Relaxed point defects in MgO (P63/mmc)

Each is one defect in a periodic cell, named by the atoms that it adds and removes. Nearby atoms may have rearranged, and its site needn't be the most stable one. Unless it was free, the lattice is the bulk crystal's, which may come from another functional.

O in place of one Mg atom (Mg47O49, charge -3, atomic moments summing to 0.9 μB), loosely relaxed in r2SCAN:
96
Lattice="0 0 -10.031 0 -10.2155 0 -8.8469 -5.1077 0" pbc="T T T"
Mg -4.546 -12.791 -10.018
Mg -6.046 -10.206 -9.97
Mg -4.504 -7.668 -10.025
Mg -2.976 -5.087 -10.012
Mg -0.086 -10.125 -9.911
Mg -7.706 -12.712 -9.64
O -3.102 -11.988 -8.857
O -1.783 -9.686 -8.915
O -4.548 -9.389 -8.872
O -7.324 -9.072 -8.867
O -3.063 -6.796 -8.872
O -7.283 -4.322 -8.882
O -1.553 -4.119 -8.883
O -5.956 -11.932 -8.756
O -5.898 -6.744 -8.839
O -4.447 -4.262 -8.831
O -0.053 -1.648 -8.837
O -8.577 -11.177 -8.659
O -0.658 -7.877 -8.388
Mg -4.397 -11.05 -7.555
Mg -8.821 -8.575 -7.592
Mg -5.86 -8.491 -7.565
Mg -4.389 -5.979 -7.561
Mg -7.4 -5.864 -7.556
Mg -2.946 -3.425 -7.568
Mg -1.441 -11.031 -7.504
Mg -2.585 -8.494 -7.549
Mg -1.267 -6.14 -7.464
Mg -5.979 -3.458 -7.528
Mg -7.313 -11.132 -7.276
O -2.902 -1.755 -6.252
O -5.827 -11.96 -6.171
O -7.287 -9.386 -6.209
O -4.38 -9.416 -6.234
O -8.775 -6.85 -6.248
O -5.799 -6.861 -6.241
O -2.84 -6.852 -6.231
O -4.336 -4.305 -6.238
O -1.399 -4.282 -6.24
O -1.493 -9.478 -6.126
O -7.207 -4.352 -6.145
O -8.74 -11.843 -5.999
Mg -7.302 -7.681 -5.058
Mg -4.334 -7.713 -5.069
Mg -8.781 -5.111 -5.082
Mg -2.865 -5.148 -5.057
Mg -1.415 -2.575 -5.062
Mg -7.334 -12.844 -5.011
Mg -2.91 -10.259 -5.026
Mg -8.788 -10.215 -4.962
Mg -5.83 -10.243 -4.999
Mg -1.355 -7.728 -5.05
Mg -5.814 -5.16 -5.024
Mg -4.372 -2.599 -5.038
O -4.356 -11.091 -3.802
O -8.794 -8.532 -3.82
O -5.833 -8.536 -3.826
O -2.899 -8.534 -3.8
O -7.314 -6.012 -3.809
O -4.36 -5.993 -3.831
O -5.832 -3.436 -3.803
O -2.894 -3.434 -3.835
O -1.42 -0.906 -3.822
O -8.79 -13.67 -3.738
O -7.286 -11.069 -3.74
O -1.443 -5.964 -3.745
Mg -7.368 -14.465 -2.451
Mg -5.932 -11.943 -2.452
Mg -7.362 -9.354 -2.508
Mg -4.441 -9.371 -2.519
Mg -1.481 -9.389 -2.509
Mg -5.888 -6.816 -2.539
Mg -2.952 -6.817 -2.524
Mg -4.423 -4.26 -2.522
Mg -1.488 -4.249 -2.515
Mg -2.952 -1.727 -2.541
Mg 0 -1.688 -2.53
Mg -8.845 -11.914 -2.43
O -1.565 -11.065 -1.278
O -5.953 -8.467 -1.266
O -4.459 -5.946 -1.258
O -5.907 -3.416 -1.254
O -3 -3.398 -1.262
O -0.059 -3.327 -1.259
O -4.539 -11.07 -1.234
O -7.454 -11.006 -1.193
O -3.048 -8.517 -1.247
O -0.093 -8.473 -1.15
O -7.428 -5.918 -1.245
O -1.517 -5.945 -1.176
Mg -3.133 -10.284 -0.043
Mg -1.657 -7.723 -0.007
Mg -7.402 -7.532 -0.011
Mg -5.914 -5.077 -0.023
Mg -0.052 -4.909 -0.04
Mg -1.561 -2.465 0

Mg in place of one O atom (Mg49O47, charge +2), loosely relaxed in r2SCAN:
96
Lattice="0 0 -10.031 0 -10.2155 0 -8.8469 -5.1077 0" pbc="T T T"
Mg -8.846 -10.174 -9.978
Mg -5.89 -10.21 -10.014
Mg -2.989 -10.241 -9.971
Mg -7.369 -7.674 -10.014
Mg -4.434 -7.66 -10.014
Mg -5.858 -5.131 -9.978
Mg -2.954 -5.103 -10.015
Mg -4.412 -2.553 -10.014
Mg -1.476 -2.567 -10.015
O -7.39 -14.464 -8.898
O -8.846 -11.942 -8.899
O -1.454 -9.355 -8.898
O -5.894 -11.918 -8.821
O -7.373 -9.359 -8.804
O -4.431 -9.371 -8.801
O -5.889 -6.814 -8.804
O -2.949 -6.812 -8.823
O -4.415 -4.263 -8.804
O -1.471 -4.249 -8.804
O -2.956 -1.71 -8.802
O 0 -1.706 -8.823
Mg -8.844 -13.621 -7.595
Mg -7.361 -11.045 -7.564
Mg -2.971 -8.518 -7.565
Mg -7.355 -5.98 -7.566
Mg -1.482 -5.936 -7.567
Mg -5.872 -3.409 -7.564
Mg -1.489 -0.871 -7.566
Mg -4.418 -11.065 -7.507
Mg -8.844 -8.517 -7.51
Mg -5.897 -8.513 -7.507
Mg -4.425 -5.957 -7.51
Mg -2.947 -3.407 -7.506
O -8.845 -11.897 -6.306
O -5.854 -11.893 -6.254
O -1.486 -9.371 -6.304
O -2.99 -6.784 -6.257
O -7.355 -4.265 -6.306
O 0 -1.752 -6.258
O -7.36 -9.378 -6.218
O -4.412 -9.346 -6.217
O -5.913 -6.809 -6.218
O -1.481 -4.27 -6.219
O -4.431 -4.239 -6.218
O -2.928 -1.702 -6.217
Mg -7.267 -12.707 -5.197
Mg -1.577 -7.594 -5.205
Mg -8.842 -5.231 -5.209
Mg -8.843 -10.216 -5.035
Mg -5.878 -10.199 -5.024
Mg -2.943 -10.211 -5.035
Mg -7.365 -7.681 -5.027
Mg -4.442 -7.653 -5.025
Mg -5.899 -5.104 -5.034
Mg -2.964 -5.09 -5.026
Mg -1.477 -2.575 -5.025
Mg -4.4 -2.545 -5.025
O -5.918 -13.63 -3.791
O -7.387 -11.073 -3.793
O -4.426 -11.068 -3.797
O -1.468 -11.034 -3.791
O -8.844 -8.5 -3.799
O -5.893 -8.509 -3.798
O -2.915 -8.522 -3.79
O -4.412 -5.962 -3.799
O -1.452 -5.97 -3.793
O -7.373 -5.931 -3.792
O -2.949 -3.404 -3.797
Mg -0.017 -8.533 -3.449
Mg -5.924 -11.933 -2.518
Mg -4.515 -9.388 -2.496
Mg -7.349 -9.276 -2.499
Mg -5.828 -6.873 -2.498
Mg -2.92 -6.825 -2.518
Mg -4.333 -4.282 -2.498
Mg -1.493 -4.167 -2.499
Mg -3.016 -1.77 -2.497
Mg 0.001 -1.671 -2.516
Mg -8.843 -11.503 -2.351
Mg -1.844 -9.578 -2.337
Mg -7.006 -4.464 -2.347
O -0.004 -8.521 -1.559
O -4.42 -11.067 -1.214
O -7.35 -11.023 -1.183
O -8.845 -8.516 -1.215
O -5.899 -8.514 -1.202
O -3.004 -8.521 -1.181
O -7.34 -6.003 -1.185
O -4.423 -5.96 -1.214
O -1.493 -5.914 -1.186
O -5.845 -3.411 -1.183
O -2.947 -3.408 -1.202
O -1.507 -0.897 -1.182
Mg -7.322 -12.744 -0.002
Mg -1.522 -7.635 -0.004
Mg 0.001 -0.058 -0.004

Mg in place of one O atom (Mg49O47, charge +4), loosely relaxed in r2SCAN:
96
Lattice="0 0 -10.031 0 -10.2155 0 -8.8469 -5.1077 0" pbc="T T T"
Mg -5.873 -10.206 -10.003
Mg -2.951 -10.216 -9.97
Mg -7.362 -7.692 -10.01
Mg -4.437 -7.66 -9.979
Mg -5.886 -5.114 -10.017
Mg -2.958 -5.098 -9.979
Mg -0.001 -5.106 -9.97
Mg -1.471 -2.58 -10.004
Mg -4.392 -2.549 -10.01
Mg -7.233 -12.696 -9.907
Mg -8.841 -5.265 -9.909
Mg -1.595 -7.592 -9.815
O -7.451 -14.427 -8.995
O -5.844 -11.907 -8.811
O -7.356 -9.375 -8.8
O -4.42 -9.351 -8.779
O -8.83 -6.862 -8.812
O -5.918 -6.797 -8.817
O -1.485 -4.266 -8.78
O -4.446 -4.246 -8.816
O -2.931 -1.713 -8.8
O -3.005 -6.779 -8.727
O -1.472 -9.355 -8.637
O -0.007 -6.817 -8.637
Mg -7.269 -11.016 -7.563
Mg -1.467 -0.968 -7.564
Mg -8.804 -13.645 -7.464
Mg -4.345 -11.028 -7.532
Mg -8.842 -8.601 -7.533
Mg -5.89 -8.5 -7.524
Mg -3.012 -8.465 -7.482
Mg -7.361 -6.024 -7.534
Mg -4.466 -5.935 -7.51
Mg -1.549 -5.928 -7.484
Mg -5.838 -3.384 -7.534
Mg -2.957 -3.42 -7.524
O -7.292 -4.304 -6.412
O -5.726 -11.786 -6.311
O -0.028 -1.918 -6.312
O -7.349 -9.447 -6.19
O -4.333 -9.295 -6.185
O -5.912 -6.834 -6.221
O -2.949 -6.81 -6.175
O -1.489 -4.369 -6.185
O -4.411 -4.233 -6.221
O -2.866 -1.683 -6.191
O -8.721 -12.145 -5.829
O -1.215 -9.359 -5.831
Mg -5.915 -5.098 -5.089
Mg -4.396 -12.749 -5.039
Mg -6.981 -12.109 -5.019
Mg -2.99 -10.209 -4.952
Mg -5.777 -9.987 -4.991
Mg -7.377 -7.696 -5.038
Mg -4.449 -7.589 -4.973
Mg -3.025 -5.121 -4.973
Mg -0.027 -5.074 -4.95
Mg -1.612 -2.773 -4.991
Mg -0.374 -0.668 -5.021
Mg -1.643 -7.564 -4.914
Mg -8.221 -13.982 -4.761
O -6.204 -13.528 -3.961
O -7.605 -5.739 -3.961
O -4.514 -11.063 -3.795
O -5.927 -8.396 -3.774
O -4.531 -5.897 -3.776
O -3.066 -3.437 -3.774
O -0.048 -3.327 -3.795
O -7.37 -10.855 -3.671
O -3.013 -8.496 -3.713
O -1.522 -5.912 -3.712
O -1.656 -0.959 -3.673
O -0.045 -8.487 -2.898
Mg -3.054 -11.97 -2.474
Mg -1.679 -9.469 -2.46
Mg -4.473 -9.368 -2.455
Mg -7.38 -9.245 -2.474
Mg -0.011 -6.58 -2.458
Mg -7.215 -4.347 -2.467
Mg -1.495 -4.21 -2.456
Mg -5.948 -11.878 -2.435
Mg -5.82 -6.835 -2.445
Mg -2.898 -6.84 -2.385
Mg -4.364 -4.311 -2.445
Mg -0.06 -1.678 -2.437
O -7.358 -5.966 -1.273
O -5.885 -3.414 -1.272
O -4.414 -11.06 -1.194
O -5.884 -8.527 -1.186
O -4.386 -5.981 -1.181
O -2.93 -3.411 -1.187
O -0.002 -3.417 -1.195
O -7.415 -11.151 -1.111
O -1.424 -10.988 -1.111
O -2.87 -8.514 -1.094
O -1.435 -6.028 -1.094

Mg in place of one O atom (Mg49O47, charge -2), loosely relaxed in r2SCAN:
96
Lattice="0 0 -10.031 0 -10.2155 0 -8.8469 -5.1077 0" pbc="T T T"
Mg -8.845 -10.181 -10.012
Mg -2.974 -10.224 -10.014
Mg -5.868 -5.116 -10.014
O -8.844 -11.866 -8.754
O -5.897 -11.911 -8.822
O -4.444 -9.368 -8.84
O -1.508 -9.377 -8.759
O -7.366 -9.332 -8.842
O -8.844 -6.8 -8.827
O -5.876 -6.82 -8.841
O -2.944 -6.804 -8.821
O -7.333 -4.269 -8.759
O -4.397 -4.26 -8.84
O -1.475 -4.224 -8.841
O -2.966 -1.711 -8.841
Mg -4.435 -11.075 -7.558
Mg -8.845 -8.497 -7.557
Mg -5.896 -8.513 -7.571
Mg -4.408 -5.968 -7.558
Mg -2.947 -3.405 -7.571
Mg -8.845 -13.619 -7.475
Mg -7.381 -11.068 -7.515
Mg -1.473 -11.058 -7.524
Mg -2.941 -8.518 -7.518
Mg -7.37 -5.95 -7.525
Mg -1.462 -5.96 -7.517
Mg -5.902 -3.411 -7.517
O -4.448 -9.39 -6.291
O -7.375 -9.34 -6.29
O -5.867 -6.829 -6.292
O -4.397 -4.282 -6.291
O -1.47 -4.232 -6.29
O -2.977 -1.72 -6.292
O -5.911 -11.932 -6.238
O -1.482 -9.375 -6.195
O -8.846 -6.802 -6.241
O -2.934 -6.824 -6.237
O 0 -6.805 -6.194
O -7.361 -4.268 -6.196
Mg -3.007 -10.255 -5.056
Mg -5.837 -5.148 -5.055
Mg -5.902 -10.198 -5.041
Mg -7.35 -7.679 -5.042
Mg -4.445 -7.682 -5.043
Mg -2.944 -5.089 -5.042
Mg 0.001 -5.049 -5.049
Mg -4.401 -2.574 -5.043
Mg -1.495 -2.57 -5.042
Mg -7.335 -12.747 -4.937
Mg -1.509 -7.639 -4.94
Mg -8.844 -5.16 -4.946
O -4.523 -11.132 -3.838
O -7.353 -10.788 -3.84
O -3.228 -8.655 -3.839
O -5.904 -8.52 -3.849
O -7.129 -6.126 -3.847
O -4.324 -6.024 -3.839
O -1.493 -5.675 -3.839
O -5.622 -3.544 -3.84
O -2.944 -3.411 -3.849
O 0.001 -3.301 -3.841
O -1.716 -1.017 -3.846
Mg -0.004 -8.535 -2.859
Mg -6.104 -12.045 -2.566
Mg -4.594 -9.458 -2.559
Mg -7.375 -9.189 -2.556
Mg -5.746 -6.907 -2.557
Mg -2.736 -6.94 -2.567
Mg -4.254 -4.35 -2.558
Mg -1.47 -4.08 -2.556
Mg -3.1 -1.801 -2.558
Mg 0 -1.442 -2.568
Mg -1.97 -9.638 -2.547
Mg 0 -6.286 -2.528
Mg -6.882 -4.528 -2.546
O -4.452 -11.08 -1.232
O -1.559 -11.1 -1.176
O -7.376 -10.972 -1.177
O -3.024 -8.557 -1.171
O -8.845 -8.475 -1.23
O -5.897 -8.51 -1.243
O -7.283 -5.992 -1.177
O -4.391 -5.971 -1.23
O -1.466 -5.864 -1.175
O -5.819 -3.448 -1.173
O -2.947 -3.403 -1.243
O -8.839 -13.589 -0.901
Mg -8.844 -15.309 -0.027
Mg -7.363 -12.758 -0.007
Mg -5.906 -10.209 -0.032
Mg -4.418 -7.665 -0.032
Mg -1.476 -7.652 -0.011
Mg -7.366 -7.646 -0.034
Mg -2.936 -5.102 -0.032
Mg -4.424 -2.557 -0.032
Mg -1.476 -2.539 -0.034

Mg in place of one O atom (Mg49O47, charge +3, atomic moments summing to 0.4 μB), loosely relaxed in r2SCAN:
96
Lattice="0 0 -10.031 0 -10.2155 0 -8.8469 -5.1077 0" pbc="T T T"
Mg -7.335 -12.745 -9.975
Mg -5.958 -10.232 -9.984
Mg -4.509 -7.666 -10.016
Mg -1.603 -7.639 -10.015
Mg -5.932 -5.133 -10.026
Mg -0.038 -5.12 -10.029
Mg -4.472 -2.596 -9.982
Mg -1.523 -2.626 -10.008
Mg -0.045 -0.124 -10.003
Mg -3.082 -10.293 -9.889
O -7.467 -14.49 -8.906
O -0.067 -6.881 -8.914
O -5.933 -11.935 -8.773
O -7.428 -9.392 -8.804
O -4.491 -9.382 -8.761
O -1.525 -9.393 -8.807
O -5.943 -6.832 -8.834
O -3.007 -6.822 -8.848
O -4.477 -4.288 -8.805
O -1.517 -4.287 -8.836
O -3.002 -1.75 -8.754
O -0.038 -1.747 -8.837
Mg -8.815 -13.603 -7.57
Mg -2.996 -8.481 -7.566
Mg -7.327 -5.988 -7.626
Mg -1.48 -5.909 -7.639
Mg -1.466 -0.905 -7.554
Mg -4.398 -11.052 -7.457
Mg -7.324 -11.027 -7.515
Mg -8.832 -8.534 -7.54
Mg -5.894 -8.5 -7.507
Mg -4.435 -5.935 -7.544
Mg -5.84 -3.386 -7.516
Mg -2.934 -3.411 -7.509
O -8.767 -11.849 -6.305
O -8.773 -6.885 -6.304
O -2.979 -6.714 -6.318
O -7.268 -4.232 -6.299
O -5.79 -11.861 -6.199
O -2.833 -11.843 -6.171
O -7.27 -9.354 -6.212
O -4.299 -9.312 -6.177
O -5.854 -6.782 -6.241
O -4.359 -4.175 -6.213
O -1.424 -4.243 -6.241
O -1.273 -9.251 -6.087
Mg -1.529 -7.326 -5.314
Mg -8.581 -5.323 -5.29
Mg -7.221 -12.688 -5.094
Mg -4.336 -12.709 -4.991
Mg -8.758 -10.154 -5.039
Mg -5.8 -10.177 -4.993
Mg -2.86 -10.167 -4.999
Mg -7.265 -7.688 -5.027
Mg -4.379 -7.607 -5.033
Mg -5.794 -5.07 -5.039
Mg -2.917 -5.009 -5.03
Mg -1.401 -2.558 -5.037
O -1.379 -5.927 -3.854
O -7.322 -11.04 -3.786
O -1.242 -10.821 -3.767
Mg -0.703 -8.902 -3.808
O -5.795 -8.482 -3.785
O -8.779 -8.448 -3.815
O -2.639 -8.438 -3.779
O -7.281 -5.907 -3.845
O -4.327 -5.936 -3.819
O -5.847 -3.381 -3.785
O -2.865 -3.338 -3.783
O -4.308 -11.005 -3.736
Mg -5.944 -11.946 -2.471
Mg -8.836 -11.716 -2.454
Mg -7.386 -9.324 -2.492
Mg -8.824 -6.79 -2.512
Mg -5.864 -6.833 -2.508
Mg -2.919 -6.805 -2.521
Mg -7.198 -4.35 -2.453
Mg -4.396 -4.292 -2.494
Mg -1.477 -4.218 -2.504
Mg -4.574 -9.408 -2.408
Mg -3.072 -1.818 -2.4
Mg -1.898 -9.617 -2.12
O -0.172 -8.604 -1.879
O -5.95 -13.638 -1.181
O -7.412 -11.096 -1.184
O -4.493 -11.105 -1.156
O -5.973 -8.542 -1.194
O -7.421 -5.981 -1.225
O -4.48 -5.98 -1.23
O -1.519 -5.982 -1.235
O -3.018 -3.455 -1.19
O -0.046 -3.437 -1.227
O -3.106 -8.556 -1.138
O -1.592 -0.973 -1.131
Mg -7.422 -7.703 -0.006
Mg -3.013 -5.13 -0.011

Mg in place of one O atom (Mg49O47, charge +1, atomic moments summing to 0.4 μB), relaxed in r2SCAN:
96
Lattice="0 0 -10.031 0 -10.2155 0 -8.8469 -5.1077 0" pbc="T T T"
Mg -8.844 -10.164 -9.985
Mg -5.891 -10.202 -10.025
Mg -2.981 -10.236 -9.979
Mg -7.369 -7.661 -10.025
Mg -4.424 -7.659 -10.029
Mg -5.866 -5.125 -9.987
Mg -2.953 -5.096 -10.028
Mg -4.421 -2.552 -10.027
Mg -1.476 -2.557 -10.023
O -7.379 -14.458 -8.862
O -8.845 -11.908 -8.862
O -1.465 -9.35 -8.861
O -5.9 -11.915 -8.829
O -2.958 -11.921 -8.812
O -4.428 -9.365 -8.812
O -7.368 -9.346 -8.811
O -8.845 -6.801 -8.821
O -5.886 -6.811 -8.815
O -2.942 -6.808 -8.835
O -4.417 -4.259 -8.814
O -1.475 -4.239 -8.812
Mg -8.843 -13.622 -7.567
Mg -7.37 -11.047 -7.559
Mg -2.955 -8.516 -7.557
Mg -7.365 -5.97 -7.551
Mg -1.472 -5.937 -7.565
Mg -5.889 -3.408 -7.553
Mg -4.424 -11.073 -7.521
Mg -8.844 -8.509 -7.516
Mg -5.892 -8.509 -7.523
Mg -4.42 -5.963 -7.526
Mg -2.953 -3.403 -7.523
Mg -1.478 -0.863 -7.55
O -8.844 -11.884 -6.296
O -5.879 -11.906 -6.25
O -1.472 -9.377 -6.265
O -2.966 -6.797 -6.258
O -7.367 -4.271 -6.265
O -7.356 -9.367 -6.235
O -4.407 -9.365 -6.232
O -8.845 -6.849 -6.244
O -5.888 -6.823 -6.245
O -4.432 -4.258 -6.234
O -1.483 -4.262 -6.235
O -2.954 -1.718 -6.245
Mg -1.532 -7.59 -5.159
Mg -7.312 -12.704 -5.136
Mg -8.841 -5.238 -5.103
Mg -8.842 -10.201 -5.032
Mg -5.88 -10.202 -5.026
Mg -2.951 -10.24 -5.043
Mg -7.346 -7.694 -5.031
Mg -4.42 -7.667 -5.033
Mg -5.888 -5.129 -5.042
Mg -2.961 -5.097 -5.029
Mg -4.421 -2.561 -5.032
Mg -1.496 -2.59 -5.03
O -4.448 -11.086 -3.807
O -7.35 -10.982 -3.794
O -8.844 -8.497 -3.811
O -5.852 -8.526 -3.81
O -2.904 -8.538 -3.803
O -7.26 -6.058 -3.817
O -4.39 -5.982 -3.81
O -1.482 -5.893 -3.798
O -5.915 -3.432 -3.802
O -2.986 -3.432 -3.81
O -1.593 -0.965 -3.814
Mg -0.042 -8.522 -3.262
Mg -5.948 -11.933 -2.527
Mg -4.512 -9.403 -2.506
Mg -7.343 -9.251 -2.516
Mg -5.81 -6.89 -2.525
Mg -2.895 -6.827 -2.528
Mg -4.342 -4.299 -2.51
Mg -1.498 -4.15 -2.515
Mg -3.04 -1.799 -2.525
Mg -0.001 -1.605 -2.544
Mg -8.834 -11.442 -2.377
Mg -1.874 -9.672 -2.389
Mg -7.004 -4.528 -2.397
O -8.842 -13.472 -1.336
O -4.427 -11.072 -1.222
O -7.343 -10.991 -1.183
O -8.845 -8.5 -1.221
O -5.89 -8.507 -1.215
O -2.993 -8.534 -1.2
O -7.329 -5.999 -1.166
O -4.415 -5.965 -1.224
O -1.495 -5.885 -1.189
O -5.855 -3.422 -1.199
O -2.957 -3.404 -1.215
O -1.519 -0.902 -1.157
Mg -7.363 -12.742 -0.021
Mg -1.479 -7.636 -0.025
Mg 0.001 -0.008 -0.02

Mg in place of one O atom (Mg49O47, charge -1, atomic moments summing to 0.4 μB), loosely relaxed in r2SCAN:
96
Lattice="0 0 -10.031 0 -10.2155 0 -8.8469 -5.1077 0" pbc="T T T"
Mg -8.843 -10.178 -10.004
Mg -2.975 -10.235 -10.002
Mg -5.865 -5.127 -10.001
O -8.843 -11.878 -8.789
O -5.897 -11.919 -8.827
O -4.439 -9.371 -8.835
O -1.501 -9.381 -8.784
O -7.365 -9.34 -8.833
O -8.843 -6.808 -8.822
O -5.873 -6.826 -8.834
O -2.942 -6.811 -8.829
O -7.338 -4.273 -8.781
O -4.399 -4.264 -8.835
O -1.476 -4.232 -8.834
O -2.967 -1.718 -8.834
Mg -5.894 -8.512 -7.557
Mg -2.949 -3.404 -7.558
Mg -8.845 -13.622 -7.499
Mg -7.38 -11.063 -7.535
Mg -4.432 -11.074 -7.549
Mg -1.477 -11.062 -7.531
Mg -8.846 -8.498 -7.546
Mg -2.941 -8.521 -7.532
Mg -7.365 -5.953 -7.53
Mg -4.412 -5.967 -7.549
Mg -1.464 -5.956 -7.537
Mg -5.901 -3.415 -7.53
O -4.437 -9.377 -6.274
O -7.371 -9.341 -6.275
O -5.873 -6.824 -6.276
O -4.41 -4.27 -6.273
O -1.476 -4.234 -6.276
O -2.975 -1.717 -6.276
O -5.908 -11.923 -6.245
O -1.489 -9.375 -6.221
O -2.94 -6.814 -6.246
O 0 -6.785 -6.23
O -7.358 -4.266 -6.22
O 0 -1.696 -6.238
Mg -2.987 -10.243 -5.059
Mg -5.861 -5.135 -5.057
Mg 0 -5.059 -5.058
Mg -7.345 -12.743 -5.005
Mg -5.896 -10.198 -5.045
Mg -7.351 -7.674 -5.042
Mg -4.428 -7.672 -5.041
Mg -1.503 -7.633 -5.007
Mg -8.846 -5.153 -4.993
Mg -2.951 -5.091 -5.044
Mg -4.419 -2.565 -5.041
Mg -1.497 -2.567 -5.043
O -4.492 -11.103 -3.832
O -7.347 -10.851 -3.836
O -3.108 -8.596 -3.835
O -5.88 -8.518 -3.842
O -7.177 -6.1 -3.829
O -4.356 -5.996 -3.832
O -1.499 -5.747 -3.838
O -5.739 -3.488 -3.832
O -2.968 -3.414 -3.842
O -0.001 -3.337 -3.835
O -1.675 -0.997 -3.829
Mg -0.005 -8.503 -2.908
Mg 0 -1.505 -2.55
Mg -6.057 -11.999 -2.544
Mg -8.842 -11.348 -2.494
Mg -1.932 -9.665 -2.495
Mg -4.553 -9.43 -2.549
Mg -7.354 -9.201 -2.549
Mg -5.761 -6.904 -2.548
Mg -2.785 -6.894 -2.545
Mg -6.923 -4.546 -2.489
Mg -4.293 -4.325 -2.548
Mg -1.491 -4.097 -2.549
Mg -3.087 -1.8 -2.548
O -4.451 -11.083 -1.235
O -7.364 -10.974 -1.179
O -3.013 -8.56 -1.189
O -8.844 -8.483 -1.234
O -5.889 -8.514 -1.239
O -7.288 -6.009 -1.172
O -4.39 -5.976 -1.236
O -1.474 -5.865 -1.181
O -5.827 -3.451 -1.188
O -2.953 -3.406 -1.239
O -1.552 -0.902 -1.171
O -8.837 -13.62 -0.963
Mg -7.371 -12.766 -0.01
Mg -5.901 -10.211 -0.021
Mg -7.363 -7.658 -0.02
Mg -4.413 -7.669 -0.024
Mg -1.465 -7.66 -0.014
Mg -8.843 -5.107 -0.013
Mg -2.94 -5.104 -0.022
Mg -4.426 -2.562 -0.022
Mg -1.477 -2.55 -0.019
